Relaxed point defects in HfS2 (P-3m1)

Each is one defect in a periodic cell, named by the atoms that it adds and removes. Nearby atoms may have rearranged, and its site needn't be the most stable one. Unless it was free, the lattice is the bulk crystal's, which may come from another functional.

P in place of one S atom (Hf18PS35, charge +1), loosely relaxed in r2SCAN+rVV10:
54
Lattice="10.8909 0 0 5.4454 9.4318 0 0 0 11.7603" pbc="T T T"
Hf 5.506 3.132 0.041
Hf 12.855 3.487 0.036
Hf 7.308 6.228 0.013
Hf 16.147 9.108 0.067
Hf 3.619 0.017 0.23
P 11.246 1.889 1.067
S 7.384 2.094 1.375
S 9.125 5.128 1.373
S 5.447 5.246 1.424
S 3.713 2.2 1.495
S 12.694 5.389 1.501
S 7.22 8.25 1.485
S 14.384 8.335 1.499
S 10.889 8.391 1.486
S 1.816 1.047 4.434
S 5.447 1.053 4.438
S 9.082 1.052 4.427
S 3.632 4.193 4.443
S 7.259 4.192 4.442
S 10.891 4.183 4.43
S 5.447 7.335 4.443
S 9.072 7.334 4.44
S 12.708 7.336 4.44
Hf 0 0 5.873
Hf 3.635 0 5.871
Hf 7.261 0.001 5.87
Hf 1.816 3.142 5.874
Hf 5.445 3.144 5.876
Hf 9.073 3.144 5.875
Hf 3.632 6.287 5.875
Hf 7.259 6.288 5.878
Hf 10.891 6.286 5.87
S 3.625 2.092 7.317
S 7.261 2.091 7.308
S 10.892 2.095 7.313
S 5.444 5.239 7.312
S 9.079 5.24 7.307
S 12.705 5.239 7.304
S 7.261 8.391 7.315
S 10.894 8.383 7.304
S 14.52 8.384 7.303
S 9.04 0.925 10.272
S 3.729 4.209 10.277
S 7.286 4.176 10.261
S 10.971 4.298 10.275
S 5.459 7.239 10.269
S 12.698 7.334 10.303
S 5.314 1.036 10.37
S 9.034 7.461 10.372
S 1.466 1.253 10.853
Hf 9.116 3.105 11.561
Hf 7.201 0.015 11.688
Hf 3.636 6.284 11.726
Hf 10.836 6.339 11.705

P in place of one S atom (Hf18PS35, charge +3), loosely relaxed in r2SCAN+rVV10:
54
Lattice="10.8909 0 0 5.4454 9.4318 0 0 0 11.7603" pbc="T T T"
Hf 5.445 3.045 0.087
Hf 3.63 6.164 0.067
Hf 10.85 6.189 0.055
Hf 9.023 9.324 0.059
Hf 7.237 6.236 0.151
Hf 16.193 9.216 0.233
S 10.87 8.282 1.441
S 3.616 2.033 1.475
S 12.648 5.033 1.454
S 5.424 5.096 1.519
S 9.049 5.152 1.505
S 14.286 8.09 1.498
S 7.411 1.758 1.575
S 7.22 8.316 1.576
P 9.516 1.62 2.095
S 9.27 1.316 4.199
S 1.903 1.2 4.374
S 5.527 1.184 4.38
S 3.708 4.314 4.423
S 7.342 4.316 4.412
S 10.981 4.312 4.409
S 5.521 7.459 4.394
S 9.15 7.455 4.391
S 12.784 7.462 4.385
Hf 0.176 0.093 5.838
Hf 3.699 0.137 5.786
Hf 7.22 0.066 5.842
Hf 3.708 6.415 5.847
Hf 7.327 6.412 5.809
Hf 10.977 6.401 5.794
Hf 1.911 3.281 5.88
Hf 5.52 3.279 5.86
Hf 9.163 3.379 5.905
S 7.388 2.179 7.217
S 10.937 2.189 7.243
S 14.601 8.594 7.182
S 3.715 2.195 7.282
S 5.523 5.374 7.288
S 9.161 5.414 7.292
S 12.779 5.374 7.281
S 7.355 8.52 7.267
S 10.965 8.515 7.266
S 3.717 4.043 10.3
S 12.675 7.117 10.296
S 5.414 0.97 10.379
S 10.876 4.027 10.403
S 7.196 4.125 10.392
S 9.004 7.251 10.391
S 9.118 0.973 10.492
S 5.397 7.268 10.455
S 1.613 0.944 10.572
Hf 12.636 9.184 11.616
Hf 1.991 3.136 11.664
Hf 9.001 3.199 11.719

P in place of one S atom (Hf18PS35, atomic moments summing to 0.6 μB), loosely relaxed in r2SCAN+rVV10:
54
Lattice="10.8909 0 0 5.4454 9.4318 0 0 0 11.7603" pbc="T T T"
Hf 3.635 0.003 0.002
Hf 7.265 0.002 0.015
Hf 1.852 3.165 0.014
Hf 9.047 3.168 0.032
Hf 10.897 6.291 0.011
Hf 5.45 9.395 0.026
S 3.653 2.094 1.439
S 7.236 2.095 1.446
S 5.449 5.244 1.43
S 9.076 5.272 1.449
S 12.718 5.262 1.442
S 7.286 8.371 1.446
S 10.898 8.389 1.44
S 14.509 8.363 1.445
P 10.892 2.098 1.47
S 1.81 1.058 4.425
S 5.451 1.059 4.428
S 9.087 1.057 4.425
S 3.634 4.198 4.44
S 7.264 4.196 4.438
S 10.896 4.187 4.426
S 5.449 7.34 4.439
S 9.075 7.338 4.431
S 12.716 7.338 4.429
Hf 0.002 0.002 5.874
Hf 3.638 0.005 5.857
Hf 7.261 0.002 5.856
Hf 1.821 3.148 5.875
Hf 9.077 3.148 5.873
Hf 5.449 3.15 5.87
Hf 3.636 6.293 5.872
Hf 7.263 6.291 5.87
Hf 10.896 6.295 5.857
S 3.633 2.094 7.3
S 7.265 2.093 7.299
S 10.894 2.1 7.307
S 5.448 5.243 7.309
S 9.087 5.246 7.299
S 12.703 5.245 7.301
S 7.27 8.393 7.298
S 10.894 8.389 7.29
S 14.52 8.394 7.301
S 5.457 1.046 10.326
S 3.654 4.207 10.311
S 7.255 4.207 10.322
S 5.455 7.323 10.321
S 9.088 7.341 10.323
S 12.706 7.347 10.325
S 1.802 1.058 10.355
S 9.108 1.069 10.368
S 10.891 4.176 10.359
Hf 5.45 3.149 11.755
Hf 3.635 6.289 11.751
Hf 7.265 6.289 11.751

P in place of one S atom (Hf18PS35, charge +2, atomic moments summing to 0.6 μB), loosely relaxed in r2SCAN+rVV10:
54
Lattice="10.8909 0 0 5.4454 9.4318 0 0 0 11.7603" pbc="T T T"
Hf 10.863 6.252 0.04
Hf 5.49 3.112 0.081
Hf 3.648 6.248 0.072
Hf 7.253 6.29 0.103
Hf 16.216 9.319 0.117
Hf 9.04 9.38 0.065
S 9.061 5.161 1.396
S 10.894 8.337 1.436
S 7.572 1.878 1.501
S 3.631 2.092 1.47
S 12.663 5.109 1.452
S 5.457 5.166 1.51
S 14.354 8.208 1.482
S 7.204 8.377 1.522
P 9.71 1.811 1.815
S 1.847 1.119 4.431
S 5.498 1.12 4.416
S 9.165 1.147 4.43
S 3.68 4.25 4.444
S 5.495 7.404 4.449
S 9.119 7.399 4.432
S 12.757 7.395 4.427
S 7.316 4.242 4.458
S 10.935 4.232 4.453
Hf 3.678 0.076 5.85
Hf 7.272 0.049 5.857
Hf 0.082 0.053 5.907
Hf 1.878 3.208 5.897
Hf 5.485 3.207 5.883
Hf 9.126 3.237 5.939
Hf 3.68 6.347 5.872
Hf 10.942 6.347 5.85
Hf 7.307 6.35 5.866
S 3.684 2.144 7.323
S 7.309 2.135 7.304
S 10.948 2.152 7.33
S 5.492 5.3 7.315
S 9.13 5.326 7.326
S 12.751 5.305 7.309
S 7.33 8.45 7.315
S 10.941 8.453 7.289
S 14.556 8.465 7.283
S 9.093 0.969 10.306
S 3.735 4.108 10.316
S 10.968 4.132 10.312
S 7.143 4.208 10.313
S 12.707 7.187 10.297
S 5.429 1.03 10.39
S 5.397 7.302 10.405
S 9.035 7.322 10.37
S 1.673 1.025 10.514
Hf 9.05 3.226 11.487
Hf 12.674 9.263 11.618
Hf 2.005 3.203 11.67
